Relaxed structures from a DFT study of the hcp Ti(0001) / hcp Ru(0001) junction

They can include metastable forms and reference structures, such as a clean host or a free molecule. Learned potentials proposed many of the starting structures, and made any amorphous part.

The stack (Ru80Ti65), relaxed in r2SCAN under constraints:
145
Lattice="10.7009 0 0 -5.3505 9.2673 0 0 0 34" pbc="T T F"
Ti 6.174 0.238 6.5
Ti 3.293 0.95 6.5
Ti 0.412 1.663 6.5
Ti 8.231 2.376 6.5
Ti 5.35 3.089 6.5
Ti 2.469 3.802 6.5
Ti -0.412 4.515 6.5
Ti 7.408 5.228 6.5
Ti 4.527 5.941 6.5
Ti 1.646 6.653 6.5
Ti -1.235 7.366 6.5
Ti -4.116 8.079 6.5
Ti 3.704 8.792 6.5
Ti 0 0 8.8
Ti 7.82 0.713 8.8
Ti 4.939 1.426 8.8
Ti 2.058 2.139 8.8
Ti -0.823 2.851 8.8
Ti 6.997 3.564 8.8
Ti 4.116 4.277 8.8
Ti 1.235 4.99 8.8
Ti -1.646 5.703 8.8
Ti 6.174 6.416 8.8
Ti 3.293 7.129 8.8
Ti 0.412 7.842 8.8
Ti -2.469 8.554 8.8
Ti 0.434 1.687 11.11
Ti 5.321 3.105 11.137
Ti -0.393 4.539 11.117
Ti 7.419 5.201 11.142
Ti 4.558 5.926 11.141
Ti -1.28 7.382 11.094
Ti 6.194 0.275 11.159
Ti 3.288 0.934 11.167
Ti 8.196 2.309 11.193
Ti 2.481 3.822 11.16
Ti 1.652 6.632 11.153
Ti -4.121 8.07 11.174
Ti 3.674 8.828 11.181
Ti -0.867 2.899 13.336
Ti -1.58 5.685 13.325
Ti 0.349 7.852 13.322
Ti -0.028 0.108 13.406
Ti 4.967 1.434 13.437
Ti 2.015 2.18 13.427
Ti 6.989 3.516 13.406
Ti 3.399 7.109 13.394
Ti 4.152 4.277 13.468
Ti 1.197 4.98 13.45
Ti 6.207 6.382 13.458
Ti -2.439 8.513 13.485
Ti 7.743 0.482 13.67
Ru -0.367 4.376 15.422
Ru 3.896 8.739 15.506
Ru 0.22 9.21 15.503
Ti 3.097 1.014 15.717
Ti 0.35 1.953 15.737
Ti 7.528 5.174 15.715
Ti 1.69 6.806 15.7
Ti -1.286 7.246 15.677
Ti -4.301 8.149 15.735
Ti 5.546 3.079 15.77
Ti 2.565 3.907 15.766
Ti 4.608 5.954 15.814
Ti 8.215 2.144 15.856
Ru -1.704 5.309 17.706
Ru 0.9 5.313 17.654
Ru 6.183 5.278 17.791
Ru 2.376 7.737 17.795
Ru 3.675 0.546 17.929
Ru 8.988 0.742 17.866
Ru 6.321 0.843 17.895
Ru 2.219 2.975 17.91
Ru -0.442 3.091 17.923
Ru 3.521 5.35 17.919
Ru 4.978 7.698 17.907
Ru 4.828 2.983 17.976
Ru 7.593 3.099 17.953
Ti -0.135 7.691 18.043
Ti 0.947 0.677 18.083
Ti -3.015 7.439 18.098
Ru 4.94 6.138 20.045
Ru 2.233 6.164 20.032
Ru -0.418 1.513 20.09
Ru 2.3 1.48 20.129
Ru 4.944 1.47 20.063
Ru 7.628 1.502 20.064
Ru -1.746 3.835 20.095
Ru 0.924 3.821 20.052
Ru 3.58 3.817 20.116
Ru 6.25 3.816 20.11
Ru -3.094 6.076 20.118
Ru -0.437 6.111 20.073
Ru -4.431 8.423 20.131
Ru 0.968 8.479 20.091
Ru 3.622 8.459 20.095
Ru -1.751 8.452 20.155
Ru 0.927 0.732 22.227
Ru 6.278 0.737 22.249
Ru 8.954 0.722 22.227
Ru -0.408 3.047 22.234
Ru 2.249 3.047 22.23
Ru 4.931 3.036 22.227
Ru 7.615 3.039 22.216
Ru -1.743 5.365 22.248
Ru 0.932 5.362 22.193
Ru 3.59 5.366 22.212
Ru 6.256 5.362 22.235
Ru -3.087 7.66 22.247
Ru -0.395 7.662 22.213
Ru 2.272 7.664 22.222
Ru 4.929 7.664 22.246
Ru 3.607 0.716 22.268
Ru -0.411 1.495 24.366
Ru 2.264 1.495 24.366
Ru 4.939 1.495 24.366
Ru 7.614 1.495 24.366
Ru -1.749 3.812 24.366
Ru 0.926 3.812 24.366
Ru 3.602 3.812 24.366
Ru 6.277 3.812 24.366
Ru -3.086 6.129 24.366
Ru -0.411 6.129 24.366
Ru 2.264 6.129 24.366
Ru 4.939 6.129 24.366
Ru -4.424 8.446 24.366
Ru -1.749 8.446 24.366
Ru 0.926 8.446 24.366
Ru 3.602 8.446 24.366
Ru 0.926 0.723 26.509
Ru 3.602 0.723 26.509
Ru 6.277 0.723 26.509
Ru 8.952 0.723 26.509
Ru -0.411 3.04 26.509
Ru 2.264 3.04 26.509
Ru 4.939 3.04 26.509
Ru 7.614 3.04 26.509
Ru -1.749 5.356 26.509
Ru 0.926 5.356 26.509
Ru 3.602 5.356 26.509
Ru 6.277 5.356 26.509
Ru -3.086 7.673 26.509
Ru -0.411 7.673 26.509
Ru 2.264 7.673 26.509
Ru 4.939 7.673 26.509

The stack (Ru80Ti65), relaxed in r2SCAN under constraints:
145
Lattice="10.7009 0 0 -5.3505 9.2673 0 0 0 34" pbc="T T F"
Ti 6.174 0.238 6.5
Ti 3.293 0.95 6.5
Ti 0.412 1.663 6.5
Ti 8.231 2.376 6.5
Ti 5.35 3.089 6.5
Ti 2.469 3.802 6.5
Ti -0.412 4.515 6.5
Ti 7.408 5.228 6.5
Ti 4.527 5.941 6.5
Ti 1.646 6.653 6.5
Ti -1.235 7.366 6.5
Ti -4.116 8.079 6.5
Ti 3.704 8.792 6.5
Ti 0 0 8.8
Ti 7.82 0.713 8.8
Ti 4.939 1.426 8.8
Ti 2.058 2.139 8.8
Ti -0.823 2.851 8.8
Ti 6.997 3.564 8.8
Ti 4.116 4.277 8.8
Ti 1.235 4.99 8.8
Ti -1.646 5.703 8.8
Ti 6.174 6.416 8.8
Ti 3.293 7.129 8.8
Ti 0.412 7.842 8.8
Ti -2.469 8.554 8.8
Ti 6.157 0.217 11.09
Ti 3.278 0.948 11.113
Ti 0.444 1.65 11.141
Ti 8.215 2.386 11.13
Ti -0.405 4.558 11.13
Ti 1.625 6.633 11.143
Ti -1.268 7.371 11.115
Ti 5.344 3.103 11.157
Ti 2.492 3.789 11.21
Ti 7.413 5.264 11.154
Ti 4.524 5.899 11.177
Ti -4.182 8.106 11.163
Ti 3.712 8.812 11.162
Ti 4.93 1.354 13.315
Ti -0.808 2.922 13.339
Ti 7.694 0.707 13.364
Ti 7.052 3.59 13.389
Ti -1.635 5.735 13.42
Ti 6.175 6.49 13.442
Ti 3.26 7.17 13.398
Ti 0.38 7.863 13.373
Ti -2.516 8.54 13.382
Ti 2.101 2.077 13.497
Ti 1.26 4.934 13.486
Ti 10.535 0.087 13.613
Ti 4.203 4.268 13.572
Ru 0.405 2.024 15.335
Ru 1.046 9.213 15.436
Ti 5.646 2.545 15.647
Ru 3.912 8.7 15.571
Ti -0.434 4.532 15.742
Ti 7.352 5.05 15.724
Ti 1.732 6.693 15.704
Ti -1.201 7.371 15.691
Ti 3.481 0.767 15.769
Ti 8.456 2.056 15.76
Ti 4.662 6.14 15.782
Ti -4.05 8.285 15.802
Ti 2.598 3.808 15.886
Ru 7.899 3.687 17.76
Ru 6.509 6.108 17.807
Ru -0.205 8.412 17.809
Ti 2.478 8.415 17.842
Ru 9.267 1.344 17.928
Ru 1.243 1.366 17.866
Ru 6.522 1.441 17.859
Ru -0.123 3.596 17.917
Ru 1.079 5.947 17.863
Ru 3.732 6.031 17.912
Ru -2.811 8.395 17.912
Ru 3.854 1.489 17.982
Ti 5.182 3.862 17.963
Ru 5.197 8.317 17.96
Ru 2.45 3.698 18.145
Ti -1.559 5.98 18.054
Ru 7.862 2.165 19.999
Ru 2.497 2.135 20.142
Ru -0.165 2.155 20.135
Ru 5.21 2.173 20.11
Ru -1.507 4.46 20.07
Ru 1.13 4.507 20.15
Ru 3.849 4.502 20.146
Ru 6.539 4.499 20.054
Ru -2.868 6.818 20.119
Ru -0.161 6.842 20.052
Ru 2.48 6.808 20.123
Ru 5.169 6.789 20.056
Ru -4.184 9.124 20.071
Ru -1.487 9.124 20.078
Ru 1.163 9.132 20.077
Ru 3.836 9.113 20.099
Ru 1.162 1.385 22.244
Ru 3.849 1.402 22.239
Ru 6.535 1.407 22.239
Ru 9.182 1.4 22.231
Ru -0.181 3.715 22.246
Ru 5.192 3.722 22.216
Ru 7.847 3.708 22.227
Ru -1.508 6.032 22.206
Ru 1.147 6.037 22.248
Ru 3.845 6.049 22.25
Ru 6.505 6.03 22.233
Ru 5.183 8.338 22.228
Ru -2.842 8.358 22.226
Ru -0.175 8.352 22.242
Ru 2.495 8.356 22.212
Ru 2.503 3.714 22.251
Ru -0.173 2.172 24.369
Ru 2.502 2.172 24.369
Ru 5.177 2.172 24.369
Ru 7.853 2.172 24.369
Ru -1.511 4.489 24.369
Ru 1.165 4.489 24.369
Ru 3.84 4.489 24.369
Ru 6.515 4.489 24.369
Ru -2.848 6.806 24.369
Ru -0.173 6.806 24.369
Ru 2.502 6.806 24.369
Ru 5.177 6.806 24.369
Ru -4.186 9.123 24.369
Ru -1.511 9.123 24.369
Ru 1.165 9.123 24.369
Ru 3.84 9.123 24.369
Ru 1.165 1.4 26.512
Ru 3.84 1.4 26.512
Ru 6.515 1.4 26.512
Ru 9.19 1.4 26.512
Ru -0.173 3.717 26.512
Ru 2.502 3.717 26.512
Ru 5.177 3.717 26.512
Ru 7.853 3.717 26.512
Ru -1.511 6.034 26.512
Ru 1.165 6.034 26.512
Ru 3.84 6.034 26.512
Ru 6.515 6.034 26.512
Ru -2.848 8.351 26.512
Ru -0.173 8.351 26.512
Ru 2.502 8.351 26.512
Ru 5.177 8.351 26.512

The stack (Ru80Ti65), relaxed in r2SCAN under constraints:
145
Lattice="10.7009 0 0 -5.3505 9.2673 0 0 0 34" pbc="T T F"
Ti 6.174 0.238 6.5
Ti 3.293 0.95 6.5
Ti 0.412 1.663 6.5
Ti 8.231 2.376 6.5
Ti 5.35 3.089 6.5
Ti 2.469 3.802 6.5
Ti -0.412 4.515 6.5
Ti 7.408 5.228 6.5
Ti 4.527 5.941 6.5
Ti 1.646 6.653 6.5
Ti -1.235 7.366 6.5
Ti -4.116 8.079 6.5
Ti 3.704 8.792 6.5
Ti 0 0 8.8
Ti 7.82 0.713 8.8
Ti 4.939 1.426 8.8
Ti 2.058 2.139 8.8
Ti -0.823 2.851 8.8
Ti 6.997 3.564 8.8
Ti 4.116 4.277 8.8
Ti 1.235 4.99 8.8
Ti -1.646 5.703 8.8
Ti 6.174 6.416 8.8
Ti 3.293 7.129 8.8
Ti 0.412 7.842 8.8
Ti -2.469 8.554 8.8
Ti 6.186 0.305 11.107
Ti 5.322 3.083 11.119
Ti 7.425 5.213 11.102
Ti 4.585 5.92 11.137
Ti 1.672 6.618 11.146
Ti -1.289 7.382 11.099
Ti 3.69 8.782 11.14
Ti 3.29 0.945 11.202
Ti 0.411 1.673 11.183
Ti 8.265 2.344 11.172
Ti 2.457 3.807 11.169
Ti -0.392 4.525 11.158
Ti -4.107 8.063 11.204
Ti 6.985 3.556 13.337
Ti -1.609 5.707 13.318
Ti 0.359 7.875 13.263
Ti 7.827 0.563 13.438
Ti 4.969 1.446 13.445
Ti 4.101 4.29 13.425
Ti 3.396 7.112 13.364
Ti 5.263 9.262 13.439
Ti 2.024 2.162 13.504
Ti -0.86 2.969 13.5
Ti 1.189 5.031 13.495
Ti 6.282 6.316 13.456
Ti -2.453 8.576 13.513
Ru 0.489 9.17 15.291
Ru 3.639 8.651 15.542
Ru -0.112 4.303 15.618
Ti 8.074 2.051 15.749
Ti 5.495 3.217 15.676
Ti 7.718 4.98 15.687
Ti 1.748 6.904 15.705
Ti -1.201 7.163 15.711
Ti 0.331 1.647 15.775
Ti 2.571 3.936 15.762
Ti 4.616 5.966 15.766
Ti -4.223 8.083 15.802
Ti 3.295 0.976 15.868
Ru 8.874 0.841 17.819
Ti 6.11 0.909 17.768
Ru 6.102 5.457 17.762
Ru 0.861 0.768 17.918
Ti -0.758 3.119 17.917
Ru 1.99 3.113 17.897
Ru 4.646 3.173 17.867
Ru 7.351 3.194 17.853
Ru -1.91 5.503 17.868
Ti 0.743 5.492 17.917
Ru 3.375 5.49 17.878
Ru -3.135 7.782 17.903
Ru 4.792 7.804 17.897
Ru -0.526 7.867 17.896
Ru 2.164 7.878 17.902
Ru 3.426 0.844 18.139
Ru 7.466 1.635 20.022
Ru 4.774 6.256 20.034
Ru -0.567 1.618 20.078
Ru 2.077 1.65 20.148
Ru 4.796 1.659 20.12
Ru -1.925 3.961 20.082
Ru 0.751 3.952 20.102
Ru 3.404 3.956 20.08
Ru 6.08 3.951 20.056
Ru -3.259 6.251 20.062
Ru -0.583 6.275 20.08
Ru 2.095 6.292 20.061
Ru -4.585 8.56 20.075
Ru -1.894 8.554 20.141
Ru 0.782 8.589 20.075
Ru 3.447 8.592 20.078
Ru 0.758 0.85 22.233
Ru 3.436 0.857 22.234
Ru 6.121 0.864 22.191
Ru 8.782 0.859 22.219
Ru -0.595 3.174 22.201
Ru 2.094 3.186 22.24
Ru 4.77 3.191 22.221
Ru 7.434 3.171 22.207
Ru -1.915 5.494 22.224
Ru 0.758 5.502 22.198
Ru 3.432 5.494 22.216
Ru 6.105 5.49 22.197
Ru -3.257 7.797 22.212
Ru -0.56 7.811 22.23
Ru 2.105 7.817 22.229
Ru 4.773 7.801 22.203
Ru -0.579 1.632 24.351
Ru 2.097 1.632 24.351
Ru 4.772 1.632 24.351
Ru 7.447 1.632 24.351
Ru -1.916 3.949 24.351
Ru 0.759 3.949 24.351
Ru 3.434 3.949 24.351
Ru 6.109 3.949 24.351
Ru -3.254 6.266 24.351
Ru -0.579 6.266 24.351
Ru 2.096 6.266 24.351
Ru 4.772 6.266 24.351
Ru -4.592 8.583 24.351
Ru -1.916 8.583 24.351
Ru 0.759 8.583 24.351
Ru 3.434 8.583 24.351
Ru 0.759 0.86 26.494
Ru 3.434 0.86 26.494
Ru 6.109 0.86 26.494
Ru 8.785 0.86 26.494
Ru -0.579 3.177 26.494
Ru 2.096 3.177 26.494
Ru 4.772 3.177 26.494
Ru 7.447 3.177 26.494
Ru -1.916 5.493 26.494
Ru 0.759 5.493 26.494
Ru 3.434 5.493 26.494
Ru 6.109 5.493 26.494
Ru -3.254 7.81 26.494
Ru -0.579 7.81 26.494
Ru 2.096 7.81 26.494
Ru 4.772 7.81 26.494

The stack (Ru80Ti65, net moment 16.2 μB), relaxed in r2SCAN under constraints:
145
Lattice="10.7009 0 0 -5.3505 9.2673 0 0 0 34" pbc="T T F"
Ti 6.174 0.238 6.5
Ti 3.293 0.95 6.5
Ti 0.412 1.663 6.5
Ti 8.231 2.376 6.5
Ti 5.35 3.089 6.5
Ti 2.469 3.802 6.5
Ti -0.412 4.515 6.5
Ti 7.408 5.228 6.5
Ti 4.527 5.941 6.5
Ti 1.646 6.653 6.5
Ti -1.235 7.366 6.5
Ti -4.116 8.079 6.5
Ti 3.704 8.792 6.5
Ti 0 0 8.8
Ti 7.82 0.713 8.8
Ti 4.939 1.426 8.8
Ti 2.058 2.139 8.8
Ti -0.823 2.851 8.8
Ti 6.997 3.564 8.8
Ti 4.116 4.277 8.8
Ti 1.235 4.99 8.8
Ti -1.646 5.703 8.8
Ti 6.174 6.416 8.8
Ti 3.293 7.129 8.8
Ti 0.412 7.842 8.8
Ti -2.469 8.554 8.8
Ti 6.181 0.302 11.128
Ti 5.325 3.086 11.143
Ti 7.421 5.217 11.124
Ti -1.289 7.385 11.122
Ti 3.285 0.949 11.227
Ti 0.405 1.672 11.204
Ti 8.262 2.351 11.194
Ti 2.455 3.81 11.196
Ti -0.39 4.524 11.188
Ti 4.579 5.924 11.161
Ti 1.668 6.622 11.165
Ti -4.11 8.068 11.231
Ti 3.689 8.786 11.168
Ti -1.61 5.705 13.345
Ti 0.361 7.872 13.287
Ti 6.986 3.561 13.364
Ti 4.104 4.293 13.45
Ti 3.385 7.114 13.388
Ti 7.825 0.579 13.467
Ti 4.956 1.453 13.469
Ti 2.017 2.162 13.526
Ti -0.859 2.968 13.523
Ti 1.191 5.04 13.518
Ti 6.278 6.322 13.478
Ti -2.453 8.579 13.536
Ti 5.263 9.263 13.469
Ru 0.497 9.186 15.299
Ru -0.113 4.305 15.642
Ru 3.635 8.655 15.566
Ti 5.498 3.223 15.704
Ti 7.709 5 15.715
Ti 1.742 6.91 15.735
Ti -1.201 7.173 15.737
Ti 0.334 1.654 15.803
Ti 8.084 2.064 15.781
Ti 2.569 3.94 15.785
Ti 4.613 5.975 15.79
Ti -4.22 8.087 15.831
Ti 3.293 0.99 15.894
Ru 8.879 0.839 17.846
Ti 6.119 0.907 17.792
Ru 6.103 5.453 17.789
Ru 0.866 0.765 17.945
Ti -0.749 3.118 17.949
Ru 1.997 3.11 17.923
Ru 4.65 3.168 17.894
Ru 7.355 3.192 17.881
Ru -1.904 5.498 17.895
Ti 0.748 5.489 17.943
Ru 3.381 5.486 17.905
Ru -3.129 7.777 17.926
Ru 4.797 7.803 17.923
Ru -0.517 7.864 17.92
Ru 2.171 7.874 17.935
Ru 3.433 0.837 18.164
Ru 7.471 1.632 20.049
Ru -0.562 1.614 20.105
Ru 4.801 1.655 20.146
Ru 0.757 3.949 20.128
Ru 6.085 3.947 20.083
Ru -1.921 3.957 20.109
Ru 3.409 3.953 20.107
Ru -3.254 6.247 20.088
Ru -0.578 6.271 20.107
Ru 2.101 6.288 20.089
Ru 4.779 6.253 20.06
Ru -4.579 8.557 20.102
Ru 0.787 8.585 20.102
Ru 3.453 8.59 20.106
Ru 2.083 1.647 20.173
Ru -1.889 8.55 20.168
Ru 6.127 0.861 22.217
Ru 8.787 0.856 22.246
Ru -0.59 3.17 22.228
Ru 4.775 3.187 22.247
Ru 7.439 3.167 22.234
Ru 0.762 5.498 22.224
Ru 3.437 5.49 22.243
Ru 6.11 5.487 22.223
Ru -3.252 7.794 22.238
Ru 4.779 7.797 22.229
Ru 0.764 0.847 22.259
Ru 3.441 0.854 22.261
Ru 2.099 3.182 22.266
Ru -1.91 5.491 22.251
Ru -0.555 7.807 22.256
Ru 2.11 7.813 22.255
Ru -0.574 1.629 24.377
Ru 2.101 1.629 24.377
Ru 4.777 1.629 24.377
Ru 7.452 1.629 24.377
Ru -1.911 3.945 24.377
Ru 0.764 3.945 24.377
Ru 3.439 3.945 24.377
Ru 6.114 3.945 24.377
Ru -3.249 6.262 24.377
Ru -0.574 6.262 24.377
Ru 2.101 6.262 24.377
Ru 4.777 6.262 24.377
Ru -4.587 8.579 24.377
Ru -1.911 8.579 24.377
Ru 0.764 8.579 24.377
Ru 3.439 8.579 24.377
Ru 0.764 0.856 26.521
Ru 3.439 0.856 26.521
Ru 6.114 0.856 26.521
Ru 8.789 0.856 26.521
Ru -0.574 3.173 26.521
Ru 2.101 3.173 26.521
Ru 4.777 3.173 26.521
Ru 7.452 3.173 26.521
Ru -1.911 5.49 26.521
Ru 0.764 5.49 26.521
Ru 3.439 5.49 26.521
Ru 6.114 5.49 26.521
Ru -3.249 7.807 26.521
Ru -0.574 7.807 26.521
Ru 2.101 7.807 26.521
Ru 4.777 7.807 26.521

The stack (Ru80Ti65, net moment 17.5 μB), relaxed in r2SCAN under constraints:
145
Lattice="10.7009 0 0 -5.3505 9.2673 0 0 0 34" pbc="T T F"
Ti 6.174 0.238 6.5
Ti 3.293 0.95 6.5
Ti 0.412 1.663 6.5
Ti 8.231 2.376 6.5
Ti 5.35 3.089 6.5
Ti 2.469 3.802 6.5
Ti -0.412 4.515 6.5
Ti 7.408 5.228 6.5
Ti 4.527 5.941 6.5
Ti 1.646 6.653 6.5
Ti -1.235 7.366 6.5
Ti -4.116 8.079 6.5
Ti 3.704 8.792 6.5
Ti 0 0 8.8
Ti 7.82 0.713 8.8
Ti 4.939 1.426 8.8
Ti 2.058 2.139 8.8
Ti -0.823 2.851 8.8
Ti 6.997 3.564 8.8
Ti 4.116 4.277 8.8
Ti 1.235 4.99 8.8
Ti -1.646 5.703 8.8
Ti 6.174 6.416 8.8
Ti 3.293 7.129 8.8
Ti 0.412 7.842 8.8
Ti -2.469 8.554 8.8
Ti 6.176 0.217 11.118
Ti 3.296 0.941 11.15
Ti -1.254 7.366 11.135
Ti 0.45 1.649 11.165
Ti 8.227 2.38 11.156
Ti 5.348 3.09 11.183
Ti 2.492 3.787 11.226
Ti -0.403 4.549 11.154
Ti 7.418 5.263 11.18
Ti 4.541 5.902 11.192
Ti 1.639 6.62 11.164
Ti -4.163 8.102 11.189
Ti 3.723 8.806 11.184
Ti 7.734 0.696 13.386
Ti 4.977 1.337 13.372
Ti -0.808 2.909 13.379
Ti 7.062 3.593 13.408
Ti -1.623 5.73 13.443
Ti 3.282 7.157 13.419
Ti 0.409 7.842 13.386
Ti -2.492 8.529 13.417
Ti 2.126 2.081 13.525
Ti 1.258 4.915 13.508
Ti 6.183 6.486 13.471
Ti 10.578 0.072 13.619
Ti 4.185 4.289 13.575
Ru 0.405 2.003 15.356
Ru 1.021 9.188 15.427
Ti 5.566 2.635 15.641
Ru 3.934 8.667 15.559
Ti 7.387 5.07 15.749
Ti 1.749 6.669 15.719
Ti -1.172 7.365 15.721
Ti 3.462 0.774 15.801
Ti 8.402 2.036 15.799
Ti -0.429 4.505 15.768
Ti 4.679 6.113 15.812
Ti -4.04 8.274 15.833
Ti 2.583 3.818 15.901
Ru 7.943 3.658 17.773
Ru 6.55 6.076 17.833
Ru -0.164 8.376 17.846
Ti 2.521 8.394 17.846
Ru 1.286 1.33 17.884
Ru 9.32 1.313 17.93
Ru 6.564 1.399 17.869
Ru -0.071 3.567 17.94
Ru 1.127 5.918 17.885
Ru 3.771 5.997 17.945
Ru -2.769 8.357 17.94
Ru 3.896 1.452 18.011
Ti 5.239 3.816 17.995
Ru 5.232 8.283 17.984
Ti -1.514 5.947 18.081
Ru 2.505 3.662 18.168
Ru 7.907 2.129 20.006
Ru 5.258 2.136 20.133
Ru -1.461 4.424 20.092
Ru 6.585 4.466 20.079
Ru -2.822 6.783 20.142
Ru -0.115 6.807 20.079
Ru 2.526 6.777 20.145
Ru 5.215 6.754 20.082
Ru -4.141 9.09 20.092
Ru -1.442 9.09 20.103
Ru 1.209 9.098 20.1
Ru 3.878 9.083 20.116
Ru -0.122 2.121 20.155
Ru 2.542 2.101 20.164
Ru 1.177 4.471 20.167
Ru 3.893 4.468 20.174
Ru 5.239 3.686 22.238
Ru 7.894 3.671 22.249
Ru -1.461 5.997 22.228
Ru -2.796 8.323 22.247
Ru 2.543 8.322 22.232
Ru 5.229 8.304 22.248
Ru 1.208 1.35 22.264
Ru 3.895 1.366 22.261
Ru 6.583 1.371 22.259
Ru 9.23 1.365 22.251
Ru -0.133 3.679 22.267
Ru 2.549 3.678 22.273
Ru 1.195 6.001 22.269
Ru 3.892 6.015 22.273
Ru 6.552 5.995 22.256
Ru -0.127 8.317 22.265
Ru -0.125 2.137 24.39
Ru 2.55 2.137 24.39
Ru 5.226 2.137 24.39
Ru 7.901 2.137 24.39
Ru -1.463 4.454 24.39
Ru 1.213 4.454 24.39
Ru 3.888 4.454 24.39
Ru 6.563 4.454 24.39
Ru -2.8 6.77 24.39
Ru -0.125 6.77 24.39
Ru 2.55 6.77 24.39
Ru 5.226 6.77 24.39
Ru -4.138 9.087 24.39
Ru -1.463 9.087 24.39
Ru 1.213 9.087 24.39
Ru 3.888 9.087 24.39
Ru 1.213 1.365 26.533
Ru 3.888 1.365 26.533
Ru 6.563 1.365 26.533
Ru 9.238 1.365 26.533
Ru -0.125 3.681 26.533
Ru 2.55 3.681 26.533
Ru 5.226 3.681 26.533
Ru 7.901 3.681 26.533
Ru -1.463 5.998 26.533
Ru 1.213 5.998 26.533
Ru 3.888 5.998 26.533
Ru 6.563 5.998 26.533
Ru -2.8 8.315 26.533
Ru -0.125 8.315 26.533
Ru 2.55 8.315 26.533
Ru 5.226 8.315 26.533

The stack (Ru80Ti65, net moment 16.1 μB), relaxed in r2SCAN under constraints:
145
Lattice="10.7009 0 0 -5.3505 9.2673 0 0 0 34" pbc="T T F"
Ti 6.174 0.238 6.5
Ti 3.293 0.95 6.5
Ti 0.412 1.663 6.5
Ti 8.231 2.376 6.5
Ti 5.35 3.089 6.5
Ti 2.469 3.802 6.5
Ti -0.412 4.515 6.5
Ti 7.408 5.228 6.5
Ti 4.527 5.941 6.5
Ti 1.646 6.653 6.5
Ti -1.235 7.366 6.5
Ti -4.116 8.079 6.5
Ti 3.704 8.792 6.5
Ti 0 0 8.8
Ti 7.82 0.713 8.8
Ti 4.939 1.426 8.8
Ti 2.058 2.139 8.8
Ti -0.823 2.851 8.8
Ti 6.997 3.564 8.8
Ti 4.116 4.277 8.8
Ti 1.235 4.99 8.8
Ti -1.646 5.703 8.8
Ti 6.174 6.416 8.8
Ti 3.293 7.129 8.8
Ti 0.412 7.842 8.8
Ti -2.469 8.554 8.8
Ti 0.431 1.683 11.134
Ti -0.386 4.535 11.144
Ti -1.273 7.378 11.116
Ti 6.191 0.275 11.183
Ti 3.291 0.937 11.195
Ti 8.202 2.311 11.221
Ti 5.326 3.101 11.161
Ti 2.481 3.821 11.184
Ti 7.421 5.199 11.163
Ti 4.56 5.923 11.163
Ti 1.658 6.636 11.177
Ti -4.117 8.069 11.201
Ti 3.681 8.821 11.205
Ti -1.578 5.684 13.348
Ti 0.358 7.854 13.347
Ti -0.025 0.105 13.432
Ti -0.865 2.906 13.367
Ti 6.986 3.517 13.429
Ti 3.412 7.112 13.417
Ti 4.97 1.433 13.467
Ti 2.012 2.184 13.452
Ti 4.152 4.27 13.489
Ti 1.207 4.99 13.476
Ti 6.22 6.373 13.476
Ti -2.434 8.514 13.505
Ti 7.759 0.484 13.662
Ru -0.334 4.388 15.458
Ru 3.899 8.727 15.538
Ru 0.234 9.216 15.528
Ti 3.089 1.007 15.744
Ti 7.548 5.165 15.74
Ti 1.709 6.817 15.729
Ti -1.272 7.245 15.697
Ti 0.345 1.945 15.762
Ti 5.546 3.082 15.801
Ti 2.563 3.909 15.789
Ti 4.621 5.948 15.827
Ti -4.299 8.136 15.76
Ti 8.201 2.112 15.88
Ru -1.678 5.317 17.735
Ru 0.922 5.314 17.709
Ru 6.209 5.282 17.811
Ru 2.398 7.737 17.829
Ru 9.011 0.741 17.895
Ru 6.347 0.846 17.919
Ru 2.247 2.976 17.934
Ru -0.418 3.093 17.942
Ru 3.547 5.351 17.936
Ru 5.002 7.699 17.931
Ru 3.706 0.559 17.952
Ru 4.859 2.991 18.014
Ru 7.622 3.105 17.975
Ti 0.97 0.681 18.106
Ti -2.988 7.448 18.119
Ti -0.113 7.701 18.062
Ru -0.392 1.517 20.115
Ru 4.971 1.475 20.092
Ru 7.655 1.507 20.087
Ru -1.721 3.837 20.119
Ru 0.95 3.823 20.075
Ru 3.606 3.821 20.144
Ru 6.278 3.821 20.135
Ru -3.068 6.081 20.141
Ru -0.411 6.117 20.095
Ru 4.965 6.141 20.071
Ru 2.261 6.165 20.054
Ru 0.993 8.482 20.114
Ru 3.648 8.463 20.12
Ru 2.326 1.484 20.153
Ru -4.405 8.426 20.155
Ru -1.725 8.457 20.177
Ru 7.642 3.043 22.24
Ru 0.958 5.366 22.218
Ru 3.616 5.37 22.236
Ru -0.369 7.666 22.235
Ru 2.298 7.668 22.247
Ru 0.954 0.735 22.251
Ru 3.633 0.72 22.292
Ru 6.305 0.741 22.273
Ru 8.981 0.725 22.251
Ru 4.958 3.04 22.252
Ru -0.381 3.052 22.257
Ru 2.275 3.051 22.254
Ru -1.717 5.369 22.27
Ru 6.282 5.366 22.259
Ru -3.06 7.664 22.271
Ru 4.956 7.667 22.271
Ru -0.385 1.499 24.39
Ru 2.29 1.499 24.39
Ru 4.965 1.499 24.39
Ru 7.64 1.499 24.39
Ru -1.723 3.816 24.39
Ru 0.952 3.816 24.39
Ru 3.628 3.816 24.39
Ru 6.303 3.816 24.39
Ru -3.06 6.133 24.39
Ru -0.385 6.133 24.39
Ru 2.29 6.133 24.39
Ru 4.965 6.133 24.39
Ru -4.398 8.45 24.39
Ru -1.723 8.45 24.39
Ru 0.952 8.45 24.39
Ru 3.628 8.45 24.39
Ru 0.952 0.727 26.533
Ru 3.628 0.727 26.533
Ru 6.303 0.727 26.533
Ru 8.978 0.727 26.533
Ru -0.385 3.044 26.533
Ru 2.29 3.044 26.533
Ru 4.965 3.044 26.533
Ru 7.64 3.044 26.533
Ru -1.723 5.361 26.533
Ru 0.952 5.361 26.533
Ru 3.628 5.361 26.533
Ru 6.303 5.361 26.533
Ru -3.06 7.677 26.533
Ru -0.385 7.677 26.533
Ru 2.29 7.677 26.533
Ru 4.965 7.677 26.533
